Relaxed structures from a DFT study of an O vacancy near the interface of amorphous Al2O3 on amorphous InGaZn4O7

They can include metastable forms and reference structures, such as a clean host or a free molecule. Learned potentials proposed many of the starting structures, and made any amorphous part.

A periodic cell (Al52Ga11In11O154Zn44, charge +1, net moment 1 μB), relaxed in r2SCAN:
272
Lattice="11 0 0 0 11 0 0 0 25.5228" pbc="T T T"
O 2.207 0.339 0.017
Zn 3.594 4.411 0.049
Al 3.652 1.365 0.065
Zn 0.588 1.355 0.234
O 5.55 3.92 0.168
O 8.586 7.758 0.182
Al 10.713 4.587 0.348
Zn 2.266 6.988 0.396
Zn 10.542 7.913 0.416
Zn 5.114 8.648 0.378
Ga 6.671 0.508 0.525
O 7.028 9.736 0.594
In 7.584 5.817 0.659
O 3.231 8.853 0.798
Zn 8.637 2.325 1.438
O 6.031 7.201 1.431
O 3.007 5.605 1.453
O 3.97 1.888 1.726
O 10.431 1.557 1.844
O 6.888 1.375 2.14
O 7.757 3.998 2.073
O 10.862 4.48 2.138
O 0.879 7.612 2.076
In 7.754 8.455 2.143
In 5.707 3.194 2.282
Zn 4.484 6.519 2.387
Zn 1.357 5.703 2.584
O 8.728 6.611 2.586
Zn 2.362 8.899 2.638
Zn 10.7 10.91 2.839
O 9.531 9.364 3.019
Ga 3.052 0.954 3.063
O 1.67 10.682 3.064
Zn 0.32 2.8 3.178
O 4.891 4.87 3.339
Zn 10.476 7.659 3.499
O 3.793 7.894 3.635
In 8.908 4.831 3.673
O 6.952 9.561 3.702
Zn 6.346 0.586 3.843
O 2.147 2.43 3.816
O 4.419 10.963 3.804
Zn 5.214 9 4.447
O 5.429 2.466 4.451
O 1.918 5.465 4.469
In 3.415 3.861 4.641
O 10.166 3.377 4.719
Ga 8.653 9.989 4.673
O 10.279 0.165 4.841
O 0.943 8.389 4.809
Zn 5.725 5.778 4.854
O 9.904 6.351 5.107
Zn 2.607 7.284 5.086
Zn 1.073 10.359 5.189
O 7.532 5.014 5.322
O 7.651 0.412 5.411
O 6.341 7.403 5.609
Zn 4.369 0.663 5.652
In 0.327 4.861 5.778
Zn 9.397 1.596 5.916
Ga 8.106 6.869 6.013
O 8.889 8.663 5.958
O 2.499 0.367 6.136
O 4.617 4.672 6.103
In 6.426 3.265 6.201
O 4.961 9.78 6.242
In 10.796 8.024 6.559
O 1.759 3.627 6.729
Zn 1.452 1.702 6.918
O 3.249 7.707 6.861
Zn 6.621 10.714 6.934
O 5.454 1.439 7.135
O 8.177 2.495 7.178
Zn 5.349 8.11 7.232
Zn 2.949 9.667 7.265
O 0.862 9.58 7.376
O 0.477 6.233 7.506
O 10.689 1.511 7.618
O 8.522 6.789 7.887
Zn 4.562 5.082 7.979
O 6.116 3.968 8.284
Zn 2.263 6.881 8.257
O 6.716 9.488 8.448
Zn 4.157 1.246 8.561
Zn 9.635 2.86 8.559
Ga 1.835 3.877 8.573
O 5.501 6.716 8.569
Zn 10.998 10.813 8.556
Zn 6.883 2.229 8.737
Zn 7.164 5.544 8.864
Zn 10.079 5.716 8.892
O 3.818 10.351 8.906
O 2.571 2.238 9.029
O 2.995 5.189 9.149
O 8.677 4.414 9.428
In 8.242 8.395 9.392
O 0.27 4.048 9.504
O 9.534 10.08 9.691
O 2.074 7.89 9.864
O 5.618 1.302 9.995
Zn 5.647 10.21 10.003
O 8.461 1.934 10.13
O 1.113 0.038 10.208
O 10.089 7.099 10.337
Zn 5.287 7.325 10.338
In 2.781 9.703 10.61
O 7.282 6.877 10.744
Ga 8.498 0.232 10.786
In 2.032 1.782 11.021
Ga 0.788 7.343 10.998
Ga 8.276 3.578 11.077
Zn 3.303 5.062 11.129
O 4.651 8.911 11.231
O 7.273 9.95 11.204
O 6.489 3.809 11.433
Zn 10.868 10.244 11.428
Ga 5.328 2.368 11.455
Zn 0.151 4.382 11.486
O 3.678 3.212 11.761
O 1.492 5.82 11.902
O 4.662 6.191 11.886
Zn 8.886 6.762 11.902
O 3.137 0.294 11.981
O 9.311 4.813 12.061
O 0.5 2.601 12.184
O 0.663 8.722 12.173
O 9.517 0.236 12.341
Zn 6.37 5.525 12.324
O 5.563 1.313 12.995
Zn 4.666 7.918 12.956
Zn 7.562 9.443 13.021
O 8.255 2.51 13.131
Ga 10.023 1.838 13.26
Al 3.977 0.553 13.48
O 8.772 7.901 13.537
Al 1.9 6.152 13.679
O 2.968 7.559 13.809
Zn 10.724 8.42 13.862
Zn 4.162 3.466 13.991
Zn 8.782 4.374 13.953
Zn 1.48 2.608 14.121
O 2.385 4.521 14.146
O 7.21 5.468 14.125
O 6.229 8.323 14.133
Ga 6.987 1.693 14.289
O 0.212 1.07 14.366
O 3.235 1.803 14.426
O 10.389 3.58 14.448
O 0.373 6.672 14.411
O 4.156 10.011 14.373
O 7.164 10.726 14.59
O 1.154 9.517 14.844
Al 7.538 7.238 14.949
Al 2.797 8.907 14.938
O 5.808 2.756 15.319
Al 5.724 9.75 15.294
O 4.507 4.763 15.553
Al 0.301 10.867 15.584
Al 6.282 4.802 15.749
O 8.157 1.686 15.869
O 9.661 10.101 15.942
Al 2.803 4.544 16.031
Al 10.799 3.773 16.114
Al 8.129 10.973 16.143
O 1.525 3.268 16.191
O 2.204 6.203 16.204
O 6.428 6.533 16.195
Al 0.513 6.683 16.168
O 8.919 7.356 16.273
O 5.417 0.145 16.54
O 7.831 4.334 16.636
O 3.262 8.549 16.592
O 6.595 9.006 16.681
Al 5.088 1.856 16.823
O 10.508 5.391 16.756
O 0.931 0.528 17.006
O 0.409 8.186 17.127
Al 9.715 8.733 17.091
O 10.04 2.838 17.3
Al 1.703 1.986 17.445
Al 8.179 2.647 17.421
Al 8.818 5.63 17.473
Al 3.434 6.465 17.567
O 3.467 1.651 17.695
Al 6.388 7.48 17.753
Al 2.014 8.786 17.849
O 3.183 4.67 17.851
O 7.758 10.978 17.871
O 6.264 2.592 17.986
Al 6.108 10.289 18.029
O 5.005 6.516 18.386
O 7.744 6.609 18.549
O 2.448 7.312 18.688
O 9.535 9.435 18.703
O 2.34 10.188 18.827
O 1.246 2.9 18.897
O 9.252 4.645 19.03
O 5.827 8.826 19.004
O 8.813 1.967 19.08
Al 10.283 3.11 19.105
Al 3.442 0.568 19.207
Al 8.982 0.191 19.27
O 5.2 0.284 19.318
Al 2.586 4.153 19.455
Al 5.828 3.097 19.627
O 4.007 3.034 20.036
O 6.505 4.697 20.02
O 1.204 5.302 20.023
Al 8.221 5.643 20.103
Al 5.25 5.934 20.056
Al 10.074 8.565 20.113
O 0.801 8.499 20.151
O 10.724 0.304 20.253
Al 2.034 7.007 20.368
O 9.372 7.046 20.44
Al 1.272 10.239 20.402
O 3.631 5.55 20.602
Al 5.027 8.664 20.577
O 7.818 10.813 20.59
O 2.525 0.53 20.771
Al 6.181 0.385 20.909
O 10.615 3.059 20.917
O 3.321 8.355 21.01
O 6.014 2.125 21.103
O 5.886 7.186 21.154
Al 0.639 4.402 21.415
O 5.332 10.01 21.644
Al 10.8 1.463 21.68
O 9.593 9.228 21.685
Al 4.362 2.644 21.811
O 2.244 3.785 22.027
O 8.423 5.559 21.99
O 1.865 6.63 22.139
Al 9.07 7.3 22.183
O 1.01 10.133 22.345
Al 8.458 10.51 22.257
O 9.289 1.16 22.542
Al 3.335 5.333 22.496
Al 2.417 0.369 22.569
O 4.053 1.169 22.748
O 4.771 4.096 22.788
Al 3.018 8.084 22.775
O 1.127 1.654 22.936
O 6.871 0.36 22.978
O 10.829 4.826 22.953
O 7.676 7.957 22.994
O 4.256 6.835 23.139
Al 6.019 7.233 23.067
Al 8.991 4.601 23.329
O 10.484 7.506 23.267
O 7.59 3.4 23.395
Al 10.665 9.336 23.362
Al 5.106 10.586 23.389
O 3.299 9.877 23.5
Al 7.942 1.687 23.565
Al 0.86 6.36 23.667
Al 1.698 3.278 23.773
O 8.995 9.968 23.919
Al 6.075 4.233 23.997
O 2.327 5.098 24.085
O 5.794 8.883 24.09
O 6.581 5.896 24.19
O 1.984 7.874 24.233
Al 7.736 8.895 24.563
O 3.08 2.746 24.75
Al 2.157 9.594 25.022
O 5.078 0.426 25.096
O 0.446 3.175 25.112
O 9.107 4.747 25.118
O 0.337 9.55 25.074
O 8.032 1.497 25.292
O 0.378 6.153 25.426

A periodic cell (Al52Ga11In11O154Zn44), relaxed in r2SCAN:
272
Lattice="11 0 0 0 11 0 0 0 25.5228" pbc="T T T"
Al 3.638 1.363 0.06
Zn 3.596 4.411 0.055
Zn 0.572 1.34 0.248
O 5.548 3.922 0.154
O 8.578 7.757 0.166
Al 10.706 4.58 0.353
Zn 2.241 7.004 0.421
Zn 10.526 7.906 0.435
Zn 5.1 8.635 0.395
Ga 6.649 0.503 0.525
O 7.018 9.733 0.596
In 7.567 5.803 0.674
O 3.219 8.862 0.796
Zn 8.623 2.302 1.44
O 3.002 5.606 1.441
O 6.014 7.199 1.424
O 3.971 1.88 1.711
O 10.418 1.54 1.835
O 6.876 1.365 2.131
O 7.745 3.972 2.058
O 10.866 4.467 2.135
O 0.885 7.605 2.064
In 7.754 8.44 2.146
In 5.695 3.189 2.299
Zn 4.479 6.506 2.401
O 8.685 6.571 2.531
Zn 1.367 5.682 2.599
Zn 2.371 8.897 2.661
Zn 10.713 10.895 2.837
O 9.546 9.338 3.005
O 1.68 10.683 3.04
Ga 3.062 0.953 3.064
Zn 0.328 2.777 3.18
O 4.874 4.858 3.346
Zn 10.516 7.665 3.517
In 8.927 4.808 3.641
O 3.805 7.894 3.634
O 6.971 9.563 3.696
Zn 6.358 0.584 3.845
O 2.156 2.427 3.803
O 4.431 10.955 3.789
Zn 5.231 9 4.447
O 5.433 2.458 4.453
O 1.927 5.469 4.471
O 10.171 3.353 4.707
In 3.403 3.851 4.701
Ga 8.675 9.991 4.668
O 10.301 0.153 4.826
Zn 5.734 5.779 4.844
O 0.981 8.402 4.806
O 9.93 6.357 5.037
Zn 2.63 7.273 5.1
Zn 1.094 10.366 5.199
O 7.551 5.015 5.28
O 7.68 0.428 5.385
Zn 4.385 0.676 5.639
O 6.37 7.41 5.58
In 0.335 4.838 5.782
Zn 9.427 1.617 5.889
Ga 8.144 6.857 5.935
O 8.919 8.67 5.957
O 2.525 0.351 6.136
O 4.653 4.689 6.113
In 6.451 3.277 6.194
O 4.992 9.792 6.236
In 10.835 8.015 6.56
O 1.852 3.617 6.681
Zn 1.497 1.699 6.94
O 3.287 7.712 6.864
Zn 6.642 10.765 6.917
O 5.473 1.459 7.12
O 8.202 2.504 7.159
Zn 5.369 8.114 7.213
Zn 2.987 9.671 7.28
O 0.898 9.563 7.402
O 0.547 6.224 7.478
O 10.714 1.514 7.588
O 8.612 6.753 7.787
Zn 4.615 5.109 7.994
O 6.171 3.997 8.274
Zn 2.317 6.867 8.267
O 6.758 9.572 8.44
Zn 9.664 2.893 8.525
Ga 1.922 3.878 8.535
Zn 0.029 10.835 8.537
Zn 4.196 1.238 8.551
O 5.551 6.745 8.566
Zn 6.931 2.268 8.745
Zn 7.228 5.577 8.83
Zn 10.16 5.712 8.886
O 3.879 10.337 8.932
O 2.591 2.209 8.987
In 8.35 8.428 9.123
O 3.061 5.166 9.185
O 0.333 4.019 9.434
O 8.717 4.456 9.427
O 9.527 10.101 9.693
O 2.253 7.789 9.929
O 5.618 1.387 9.987
Zn 5.677 10.233 10.005
O 8.529 1.987 10.08
O 1.188 0.002 10.17
O 10.286 7.108 10.294
Zn 5.433 7.338 10.369
O 7.43 7.115 10.546
In 2.842 9.659 10.638
Ga 8.542 0.311 10.798
In 2.079 1.751 10.986
Ga 8.34 3.596 11.104
Ga 0.945 7.271 11.064
Zn 3.366 5.107 11.195
O 4.716 8.885 11.288
Zn 10.891 10.142 11.303
Ga 5.344 2.438 11.433
O 6.539 3.847 11.448
Zn 0.278 4.372 11.379
O 7.103 10.387 11.352
Zn 8.927 6.842 11.732
O 3.684 3.212 11.773
O 9.463 4.865 11.932
O 4.822 6.162 11.925
O 3.238 0.298 11.969
O 1.583 5.758 12.023
O 0.855 8.756 12.133
O 0.601 2.618 12.185
O 9.674 0.24 12.262
Zn 6.429 5.424 12.549
O 8.313 2.424 12.932
Zn 7.499 9.432 12.901
Zn 4.631 7.849 12.987
O 5.473 1.567 13.184
Ga 10.087 1.87 13.166
O 8.829 8.09 13.331
Al 3.936 0.508 13.534
Zn 10.731 8.505 13.716
O 2.894 7.514 13.823
Zn 9.472 5.101 13.866
Al 1.827 6.084 13.914
Zn 4.129 3.262 13.96
O 7.636 5.717 13.953
Ga 7.123 1.646 14.088
O 6.25 8.323 14.146
Zn 1.465 2.609 14.158
O 2.574 4.445 14.213
O 0.038 6.556 14.173
O 0.173 1.098 14.383
O 10.396 3.56 14.416
O 4.133 9.954 14.412
O 3.131 1.658 14.527
O 7.146 10.736 14.525
Al 7.671 7.293 14.847
O 1.107 9.483 14.888
Al 2.756 8.837 14.963
Al 5.743 9.742 15.265
Al 0.284 10.899 15.585
O 5.262 3.216 15.651
O 7.836 1.764 15.821
O 1.703 6.127 15.9
O 4.292 5.579 15.981
Al 0.014 6.75 16.014
O 9.166 7.598 15.975
O 9.618 10.287 16
Al 8.022 0.022 16.117
Al 10.673 3.688 16.117
Al 2.668 4.639 16.071
O 1.423 3.276 16.224
Al 5.953 4.907 16.202
O 6.699 6.56 16.204
O 5.38 0.178 16.526
O 10.168 5.322 16.631
O 3.221 8.354 16.595
O 6.688 9.096 16.683
Al 4.936 1.885 16.876
O 0.877 0.538 17.033
O 7.497 4.242 16.952
Al 9.723 8.874 17.072
O 0.342 8.162 17.157
O 9.834 2.796 17.305
Al 3.594 6.51 17.415
Al 1.642 1.991 17.461
Al 7.968 2.522 17.521
Al 8.672 5.379 17.616
O 3.371 1.617 17.765
O 3.024 4.721 17.841
Al 6.495 7.523 17.762
O 7.723 0.138 17.867
Al 1.945 8.631 17.881
Al 6.094 10.345 18.036
O 6.132 2.455 18.107
O 5.13 6.475 18.366
O 7.845 6.642 18.553
O 2.525 7.189 18.651
O 9.437 9.45 18.715
O 2.309 10.093 18.78
O 1.133 2.907 18.887
O 5.852 8.832 18.974
Al 10.21 3.058 19.143
Al 3.383 0.46 19.184
O 8.734 1.975 19.198
O 9.246 4.61 19.15
Al 8.942 0.198 19.311
O 5.133 0.219 19.35
Al 2.505 4.159 19.422
Al 5.759 3.111 19.692
O 3.947 3.109 20.041
O 6.501 4.703 20.04
O 1.183 5.279 20.058
Al 5.245 5.946 20.067
O 0.783 8.457 20.058
Al 10.047 8.542 20.088
O 10.693 0.285 20.238
Al 8.223 5.65 20.184
Al 2.089 6.945 20.344
Al 1.238 10.192 20.371
O 9.373 7.03 20.483
O 3.62 5.602 20.617
Al 5.023 8.676 20.556
O 7.753 10.789 20.594
O 2.477 0.487 20.736
Al 6.126 0.392 20.95
O 10.601 3.025 20.95
O 3.309 8.359 20.98
O 5.915 2.124 21.136
O 5.893 7.205 21.142
Al 0.63 4.362 21.434
Al 10.777 1.425 21.69
O 9.582 9.223 21.667
O 5.301 9.992 21.662
Al 4.235 2.674 21.825
O 2.257 3.747 22.038
O 8.403 5.574 22.038
O 1.856 6.642 22.133
Al 9.062 7.315 22.211
O 0.987 10.098 22.311
Al 8.418 10.479 22.255
O 9.254 1.132 22.526
Al 3.33 5.35 22.51
Al 2.384 0.339 22.55
O 3.992 1.162 22.731
O 4.751 4.114 22.785
Al 2.992 8.089 22.759
O 1.106 1.626 22.932
O 6.836 0.356 22.967
O 10.823 4.818 22.955
O 7.655 7.991 22.982
O 4.246 6.854 23.126
Al 6.005 7.25 23.073
Al 8.988 4.589 23.348
O 10.476 7.509 23.276
O 7.581 3.394 23.382
Al 10.65 9.333 23.368
Al 5.075 10.569 23.401
O 3.27 9.867 23.485
Al 7.917 1.677 23.557
Al 0.858 6.361 23.673
Al 1.688 3.266 23.789
O 8.981 9.964 23.913
Al 6.066 4.24 23.988
O 2.312 5.095 24.074
O 5.773 8.883 24.1
O 6.569 5.905 24.178
O 1.976 7.868 24.234
Al 7.721 8.899 24.577
O 3.081 2.75 24.745
Al 2.144 9.589 25.027
O 5.059 0.422 25.081
O 0.435 3.164 25.11
O 9.099 4.735 25.123
O 0.325 9.55 25.067
O 8.011 1.483 25.279
O 0.364 6.146 25.421
O 2.194 0.34 25.513

A periodic cell (Al52Ga11In11O154Zn44), relaxed in r2SCAN:
272
Lattice="11 0 0 0 11 0 0 0 25.5228" pbc="T T T"
Zn 3.568 4.418 0.048
Al 3.617 1.371 0.055
Zn 0.551 1.346 0.229
O 5.525 3.92 0.168
O 8.553 7.758 0.158
Al 10.678 4.589 0.363
Zn 2.222 6.998 0.412
Zn 10.505 7.915 0.448
Zn 5.08 8.636 0.385
Ga 6.639 0.507 0.517
O 7 9.738 0.578
In 7.55 5.814 0.667
O 3.202 8.859 0.8
Zn 8.613 2.301 1.432
O 2.985 5.613 1.443
O 5.999 7.199 1.425
O 3.955 1.883 1.711
O 10.415 1.557 1.844
O 6.871 1.367 2.123
O 7.758 3.981 2.067
O 10.849 4.478 2.149
O 0.87 7.61 2.089
In 7.742 8.451 2.118
In 5.698 3.202 2.285
Zn 4.457 6.522 2.398
O 8.68 6.593 2.549
Zn 1.351 5.703 2.598
Zn 2.364 8.905 2.658
Zn 10.733 10.892 2.815
O 9.538 9.363 2.94
O 1.676 10.686 3.021
Ga 3.048 0.955 3.06
Zn 0.328 2.777 3.176
O 4.864 4.881 3.336
Zn 10.482 7.689 3.542
In 8.937 4.822 3.647
O 3.792 7.907 3.637
O 6.942 9.573 3.652
O 2.158 2.436 3.807
O 4.404 10.98 3.819
Zn 6.307 0.619 3.853
O 5.494 2.513 4.383
O 1.95 5.464 4.453
Zn 5.268 8.938 4.469
Ga 8.643 10.01 4.594
O 10.191 3.357 4.709
In 3.42 3.843 4.685
O 10.28 0.155 4.794
Zn 5.729 5.748 4.856
O 0.918 8.36 4.851
O 9.959 6.287 5.031
Zn 2.604 7.298 5.097
O 7.667 0.43 5.349
O 7.561 5.02 5.285
Zn 0.99 10.297 5.289
O 6.341 7.381 5.595
Zn 4.307 0.52 5.695
In 0.374 4.818 5.753
O 8.927 8.617 5.763
Zn 9.438 1.58 5.903
Ga 8.117 6.86 5.934
O 4.647 4.652 6.112
O 2.457 0.237 6.177
In 6.456 3.23 6.185
O 5.054 9.75 6.226
O 1.848 3.591 6.642
In 10.736 7.922 6.616
O 3.27 7.721 6.848
Zn 6.658 10.783 6.911
O 5.414 1.445 7.027
Zn 1.551 1.659 7.008
O 8.209 2.458 7.14
Zn 5.391 8.152 7.292
O 0.584 6.151 7.442
O 0.776 9.514 7.397
Zn 2.862 9.597 7.405
O 10.728 1.498 7.563
O 8.762 6.902 7.741
Zn 4.687 5.101 8
O 6.256 4.018 8.213
Zn 2.364 6.793 8.241
O 6.795 9.555 8.395
Zn 9.716 2.858 8.538
Ga 1.989 3.84 8.509
Zn 4.256 1.168 8.562
O 5.58 6.738 8.578
Zn 0.059 10.847 8.583
O 2.584 2.115 8.832
Zn 7.008 2.326 8.789
Zn 7.298 5.607 8.868
Zn 10.23 5.715 8.938
O 3.877 10.279 8.943
O 3.112 5.133 9.137
In 8.385 8.506 9.249
O 8.796 4.448 9.341
O 0.407 3.992 9.408
O 9.584 10.155 9.7
O 2.296 7.768 9.846
O 5.714 1.321 9.905
Zn 5.716 10.166 10.034
O 8.58 2.013 10.071
O 10.366 7.154 10.242
O 1.216 10.988 10.178
O 7.522 7.025 10.423
Zn 5.541 7.199 10.467
In 2.874 9.596 10.718
Ga 8.579 0.353 10.833
In 2.153 1.712 10.929
Ga 1.014 7.28 11.034
Ga 8.409 3.658 11.108
Zn 3.467 5.073 11.236
O 7.271 10.182 11.232
O 6.583 3.858 11.296
O 4.774 8.797 11.274
Ga 5.409 2.409 11.361
O 3.707 3.141 11.396
Zn 0.399 4.393 11.364
Zn 10.897 10.138 11.381
O 9.594 4.928 11.835
Zn 8.914 6.875 11.767
O 3.336 0.287 11.925
O 1.681 5.783 12.014
O 4.947 6.056 12.017
O 1.112 8.823 12.035
O 9.764 0.403 12.242
O 0.748 2.666 12.16
O 9.225 8.466 12.832
O 5.735 1.384 12.942
O 8.442 2.626 12.866
Zn 6.282 4.963 12.977
Zn 4.744 7.768 13.016
Zn 7.67 9.578 13.019
Ga 10.198 2.017 13.168
Al 4.171 0.553 13.428
O 7.837 6.012 13.691
Zn 10.929 8.581 13.656
Zn 9.591 5.223 13.788
O 2.966 7.542 13.838
Ga 6.979 2.499 14.023
Al 1.952 6.081 13.957
Zn 1.726 2.634 14.091
O 6.31 8.297 14.142
Zn 4.548 3.452 14.173
O 2.751 4.45 14.199
O 0.157 6.637 14.166
O 0.33 1.231 14.358
O 3.458 1.809 14.371
O 10.477 3.679 14.377
O 4.201 9.997 14.368
O 7.184 10.627 14.605
O 1.183 9.584 14.828
Al 7.568 7.259 14.935
Al 2.824 8.919 14.914
Al 5.776 9.751 15.262
Al 0.351 10.992 15.528
O 7.723 1.95 15.733
O 9.081 7.766 15.836
O 1.742 6.048 15.939
O 9.677 10.449 15.937
Al 8.084 0.238 15.952
O 4.269 5.795 15.952
Al 0.084 6.756 15.99
Al 10.742 3.762 16.084
Al 2.867 4.536 16.088
O 1.487 3.268 16.213
O 4.723 3.415 16.237
O 6.79 6.443 16.275
O 5.311 0.189 16.563
Al 5.746 4.995 16.585
O 10.095 5.402 16.572
O 3.143 8.415 16.578
O 6.413 8.955 16.728
O 0.906 0.545 17.026
Al 9.702 8.983 16.951
Al 4.854 1.836 17.066
O 7.357 4.228 17.097
O 0.304 8.202 17.082
O 9.818 2.873 17.232
Al 3.454 6.576 17.351
Al 1.621 2.011 17.488
Al 7.926 2.551 17.516
Al 8.594 5.394 17.582
O 7.717 0.079 17.721
Al 6.449 7.504 17.804
Al 1.888 8.688 17.842
O 3.297 1.581 17.906
O 3.011 4.793 17.876
Al 6.053 10.284 17.986
O 6.153 2.343 18.221
O 5.124 6.338 18.292
O 7.809 6.644 18.594
O 2.493 7.267 18.657
O 9.438 9.45 18.656
O 2.217 10.085 18.825
O 1.092 2.959 18.882
O 5.828 8.784 19.038
O 8.763 1.942 19.113
Al 10.195 3.083 19.095
O 9.22 4.616 19.119
Al 8.913 0.174 19.23
Al 3.329 0.394 19.239
O 5.084 0.148 19.351
Al 2.496 4.207 19.432
Al 5.75 3.099 19.741
Al 9.996 8.531 20.049
O 3.938 3.148 20.074
O 6.483 4.691 20.075
O 1.152 5.312 20.066
Al 5.215 5.924 20.059
O 0.728 8.441 20.105
O 10.664 0.272 20.249
Al 8.212 5.641 20.177
Al 2.034 6.984 20.346
Al 1.182 10.175 20.411
O 9.367 7.01 20.482
O 7.73 10.807 20.549
O 3.584 5.625 20.619
Al 4.987 8.666 20.592
O 2.44 0.463 20.784
Al 6.09 0.366 20.901
O 10.556 3.039 20.93
O 3.269 8.378 21.007
O 5.872 2.088 21.17
O 5.84 7.179 21.16
Al 0.59 4.371 21.422
O 9.524 9.208 21.639
Al 10.739 1.442 21.667
O 5.281 9.994 21.68
Al 4.199 2.669 21.843
O 2.218 3.76 22.044
O 8.382 5.571 22.04
O 1.827 6.652 22.147
Al 9.038 7.323 22.198
Al 8.398 10.493 22.222
O 0.945 10.089 22.351
O 9.222 1.142 22.511
Al 3.293 5.361 22.508
Al 2.34 0.34 22.584
O 3.945 1.17 22.773
O 4.714 4.113 22.805
Al 2.958 8.092 22.776
O 1.057 1.636 22.939
O 6.826 0.339 22.983
O 10.8 4.811 22.965
O 7.623 7.97 22.985
Al 5.972 7.238 23.077
O 4.209 6.856 23.154
Al 8.962 4.59 23.349
O 10.441 7.512 23.285
O 7.553 3.393 23.392
Al 10.616 9.331 23.382
Al 5.054 10.58 23.404
O 3.244 9.866 23.506
Al 7.893 1.673 23.551
Al 0.822 6.366 23.675
Al 1.643 3.28 23.787
O 8.958 9.963 23.893
Al 6.039 4.235 23.993
O 2.278 5.104 24.085
O 5.748 8.88 24.1
O 6.537 5.899 24.194
O 1.935 7.876 24.248
Al 7.694 8.902 24.555
O 3.03 2.76 24.762
Al 2.116 9.59 25.036
O 5.043 0.432 25.088
O 0.399 3.172 25.123
O 9.072 4.74 25.13
O 0.292 9.557 25.094
O 8.009 1.485 25.276
O 0.334 6.155 25.436
O 2.172 0.344 25.515
